Relaxed surfaces of Fe2GeO4 (Fd-3m)

Miller indices refer to the conventional cell with roughly a = 8.4 Å. A slab's termination, or an adsorbate's site, needn't be the most stable one. Unless it was free, the lattice is the bulk crystal's, which may come from another functional.

A (100) slab with O2H added as an adsorbate (16 Fe, 8 Ge, 1 H and 34 O atoms, net moment 1 μB), relaxed in r2SCAN+U with the first 15 atoms held:
59
Lattice="0.0124 8.4116 0 -8.4257 0 0 0 0 22.6087" pbc="T T F"
Ge -5.271 1.053 5.722
O -4.306 0.092 6.891
Fe -2.131 0.12 6.937
Fe -8.412 1.989 6.937
O -6.236 2.014 6.89
Fe -6.205 4.188 6.939
Fe -4.329 6.331 6.94
O -2.135 2.117 6.991
O -4.206 4.184 6.993
O -6.328 6.336 6.992
O -8.396 8.404 6.991
O -8.159 3.941 7.073
O -2.374 6.579 7.075
Ge -3.132 3.19 7.952
Ge -7.402 7.329 7.953
Fe -4.248 0.013 8.936
Fe -6.308 2.082 8.933
Fe -8.375 4.167 8.922
Fe -2.15 6.357 8.921
O -2.048 4.266 8.972
O -0.058 6.251 8.979
O -2.104 0.001 9.098
O -0.022 2.112 9.096
O -4.145 2.184 9.072
O -6.319 4.219 9.119
O -4.208 6.284 9.12
O -6.392 8.339 9.069
Ge -1.062 1.056 10.053
Ge -5.27 5.26 10.098
O -0.008 0.021 11.018
O -2.118 2.107 11.007
O -8.367 4.131 11.039
O -6.328 6.319 11.027
O -2.151 6.377 11.022
O -4.277 0.072 11.113
O -6.267 2.029 11.112
O -4.225 4.201 11.065
Fe -2.083 4.237 11.149
Fe -4.183 2.157 11.168
Fe -0.003 6.29 11.187
Fe -6.364 8.338 11.199
Ge -7.338 3.115 12.129
Ge -3.18 7.39 12.122
O -3.953 2.378 13.031
O -6.28 4.196 13.007
O -4.195 6.292 13.005
O 0.002 2.161 13.122
O -6.607 8.162 13.051
O -2.117 8.391 13.095
Fe -1.993 2.127 13.161
O -2.144 4.322 13.228
O -0.104 6.185 13.23
Fe -0.125 8.386 13.176
Fe -4.244 4.279 13.326
Fe -6.301 6.231 13.343
Ge -1.097 5.244 14.392
O -4.525 4.587 15.197
O -5.619 5.536 15.346
H -6.261 4.982 15.812

A (100) slab with O2H added as an adsorbate (16 Fe, 8 Ge, 1 H and 34 O atoms, net moment 1 μB), relaxed in r2SCAN+U with the first 15 atoms held:
59
Lattice="0.0124 8.4116 0 -8.4257 0 0 0 0 22.6087" pbc="T T F"
Ge -5.271 1.053 5.722
O -4.306 0.092 6.891
Fe -2.131 0.12 6.937
Fe -8.412 1.989 6.937
O -6.236 2.014 6.89
Fe -6.205 4.188 6.939
Fe -4.329 6.331 6.94
O -2.135 2.117 6.991
O -4.206 4.184 6.993
O -6.328 6.336 6.992
O -8.396 8.404 6.991
O -8.159 3.941 7.073
O -2.374 6.579 7.075
Ge -3.132 3.19 7.952
Ge -7.402 7.329 7.953
Fe -4.236 0.024 8.936
Fe -6.296 2.093 8.931
Fe -8.392 4.158 8.919
Fe -2.17 6.349 8.928
O -2.052 4.271 8.984
O -0.062 6.256 8.979
O -0.018 2.107 9.089
O -4.138 2.178 9.071
O -6.326 4.235 9.111
O -4.221 6.301 9.112
O -6.385 8.33 9.071
O -2.089 8.407 9.101
Ge -1.062 1.059 10.051
Ge -5.268 5.26 10.087
O -8.423 0.022 11.003
O -2.105 2.095 11.023
O -8.364 4.132 11.01
O -4.209 4.205 11.023
O -4.283 0.072 11.124
O -6.253 2.036 11.095
O -6.301 6.308 11.075
Fe -0.025 6.303 11.129
O -2.2 6.385 11.057
Fe -4.152 2.163 11.196
Fe -2.074 4.239 11.241
Fe -6.357 8.356 11.165
Ge -7.337 3.12 12.098
Ge -3.206 7.41 12.163
O -3.911 2.386 13.044
O -6.307 4.191 13.028
O -6.555 8.164 13.032
O -8.381 2.134 13.104
O -8.406 6.239 13.132
O -4.267 6.336 13.089
O -2.112 8.387 13.113
Fe -1.954 2.169 13.197
Fe -4.131 4.331 13.2
Fe -0.108 8.407 13.161
O -1.949 4.329 13.292
Fe -6.334 6.262 13.338
Ge -1.092 5.521 14.436
H -7.087 4.112 14.601
O -6.576 5.831 15.19
O -7.468 4.698 15.302

A (100) slab with O2H added as an adsorbate (16 Fe, 8 Ge, 1 H and 34 O atoms, net moment 1 μB), relaxed in r2SCAN+U with the first 15 atoms held:
59
Lattice="0.0124 8.4116 0 -8.4257 0 0 0 0 22.6087" pbc="T T F"
Ge -5.271 1.053 5.722
O -4.306 0.092 6.891
Fe -2.131 0.12 6.937
Fe -8.412 1.989 6.937
O -6.236 2.014 6.89
Fe -6.205 4.188 6.939
Fe -4.329 6.331 6.94
O -2.135 2.117 6.991
O -4.206 4.184 6.993
O -6.328 6.336 6.992
O -8.396 8.404 6.991
O -8.159 3.941 7.073
O -2.374 6.579 7.075
Ge -3.132 3.19 7.952
Ge -7.402 7.329 7.953
Fe -6.301 2.094 8.944
Fe -8.39 4.152 8.92
Fe -2.164 6.351 8.921
Fe -4.237 0.025 8.951
O -2.045 4.273 8.963
O -0.064 6.252 8.976
O -0.014 2.102 9.082
O -4.143 2.178 9.052
O -6.322 4.24 9.127
O -4.223 6.299 9.104
O -6.388 8.324 9.082
O -2.087 8.405 9.124
Ge -1.045 1.057 10.067
Ge -5.286 5.293 10.091
O -2.023 2.132 11.049
O -8.363 4.138 11.045
O 0.009 8.408 11.022
O -6.35 2.013 11.107
Fe -4.17 2.09 11.142
O -4.208 4.282 11.069
O -6.328 6.309 11.101
O -2.198 6.317 11.071
Fe -0.036 6.291 11.131
O -4.291 8.357 11.138
Fe -2.07 4.204 11.169
Fe -6.347 8.37 11.189
Ge -7.352 3.108 12.128
Ge -3.22 7.345 12.174
O -6.254 4.175 13.038
O -3.934 2.416 13.12
Fe -4.166 4.259 13.053
O -4.289 6.266 13.123
O -6.588 8.159 13.067
O -2.136 8.346 13.119
Fe -0.149 0.001 13.172
O -8.41 2.177 13.18
Fe -1.99 2.177 13.199
O -0.009 6.205 13.152
O -2.122 4.381 13.313
Fe -6.376 6.271 13.368
Ge -1.155 5.537 14.44
H -7.1 4.065 14.666
O -6.601 5.805 15.209
O -7.499 4.678 15.325

A (100) slab with O2H added as an adsorbate (16 Fe, 8 Ge, 1 H and 34 O atoms, net moment 1 μB), relaxed in r2SCAN+U with the first 15 atoms held:
59
Lattice="0.0124 8.4116 0 -8.4257 0 0 0 0 22.6087" pbc="T T F"
Ge -5.271 1.053 5.722
O -4.306 0.092 6.891
Fe -2.131 0.12 6.937
Fe -8.412 1.989 6.937
O -6.236 2.014 6.89
Fe -6.205 4.188 6.939
Fe -4.329 6.331 6.94
O -2.135 2.117 6.991
O -4.206 4.184 6.993
O -6.328 6.336 6.992
O -8.396 8.404 6.991
O -8.159 3.941 7.073
O -2.374 6.579 7.075
Ge -3.132 3.19 7.952
Ge -7.402 7.329 7.953
Fe -4.236 0.025 8.936
Fe -6.297 2.089 8.937
Fe -8.389 4.161 8.92
Fe -2.161 6.357 8.925
O -2.049 4.269 8.98
O -0.054 6.254 8.983
O -2.096 0.003 9.094
O -0.012 2.11 9.092
O -4.143 2.18 9.067
O -6.328 4.235 9.112
O -4.225 6.302 9.11
O -6.387 8.324 9.081
Ge -1.057 1.06 10.053
Ge -5.264 5.256 10.083
O -8.419 0.027 11.01
O -2.107 2.098 11.015
O -8.361 4.133 11.023
O -4.213 4.196 11.015
O -2.178 6.393 11.013
O -4.285 0.075 11.112
O -6.263 2.036 11.122
O -6.294 6.295 11.097
Fe -4.158 2.159 11.197
Fe -2.083 4.235 11.204
Fe -0.031 6.299 11.154
Fe -6.36 8.365 11.177
Ge -7.351 3.124 12.128
Ge -3.183 7.411 12.132
O -3.938 2.382 13.043
O -6.58 8.081 13.034
O -2.124 0.001 13.087
O -8.386 2.123 13.124
O -6.326 4.197 13.067
O -4.17 6.318 13.059
Fe -1.974 2.149 13.187
Fe -4.157 4.337 13.196
O -1.986 4.292 13.243
Fe -6.353 6.191 13.194
O -0.122 6.253 13.16
Fe -0.114 8.394 13.174
Ge -1.216 5.494 14.389
H -6.907 4.23 15.008
O -6.234 5.969 15.022
O -7.197 5.039 15.479

A (100) slab (16 Fe, 8 Ge and 32 O atoms), relaxed in r2SCAN+U with the first 15 atoms held:
56
Lattice="0.0124 8.4116 0 -8.4257 0 0 0 0 22.6087" pbc="T T F"
Ge -5.271 1.053 5.722
O -4.306 0.092 6.891
Fe -2.131 0.12 6.937
Fe -8.412 1.989 6.937
O -6.236 2.014 6.89
Fe -6.205 4.188 6.939
Fe -4.329 6.331 6.94
O -2.135 2.117 6.991
O -4.206 4.184 6.993
O -6.328 6.336 6.992
O -8.396 8.404 6.991
O -8.159 3.941 7.073
O -2.374 6.579 7.075
Ge -3.132 3.19 7.952
Ge -7.402 7.329 7.953
Fe -4.242 0.022 8.939
Fe -6.305 2.086 8.939
Fe -8.382 4.161 8.922
Fe -2.153 6.359 8.923
O -2.05 4.267 8.983
O -0.059 6.252 8.983
O -0.019 2.11 9.097
O -4.144 2.179 9.07
O -6.326 4.222 9.099
O -4.208 6.298 9.1
O -6.39 8.34 9.071
O -2.088 8.411 9.097
Ge -1.06 1.054 10.055
Ge -5.268 5.26 10.057
O -0.004 0.015 11.014
O -2.117 2.092 11.014
O -8.356 4.136 11.041
O -4.23 4.204 11.016
O -6.306 6.316 11.017
O -2.179 6.385 11.043
O -4.281 0.061 11.13
O -6.268 2.048 11.129
Fe -4.173 2.152 11.189
Fe -2.09 4.228 11.172
Fe -0.021 6.292 11.173
Fe -6.362 8.368 11.191
Ge -7.347 3.126 12.161
Ge -3.19 7.395 12.162
O -3.95 2.372 13.038
O -6.587 8.148 13.04
O 0.002 2.129 13.122
O -6.348 4.198 13.123
O -4.188 6.322 13.125
O -2.113 8.389 13.124
Fe -1.996 2.129 13.175
Fe -4.196 4.325 13.177
O -2.022 4.3 13.218
Fe -6.341 6.194 13.178
O -0.089 6.22 13.22
Fe -0.115 8.392 13.176
Ge -1.063 5.267 14.389
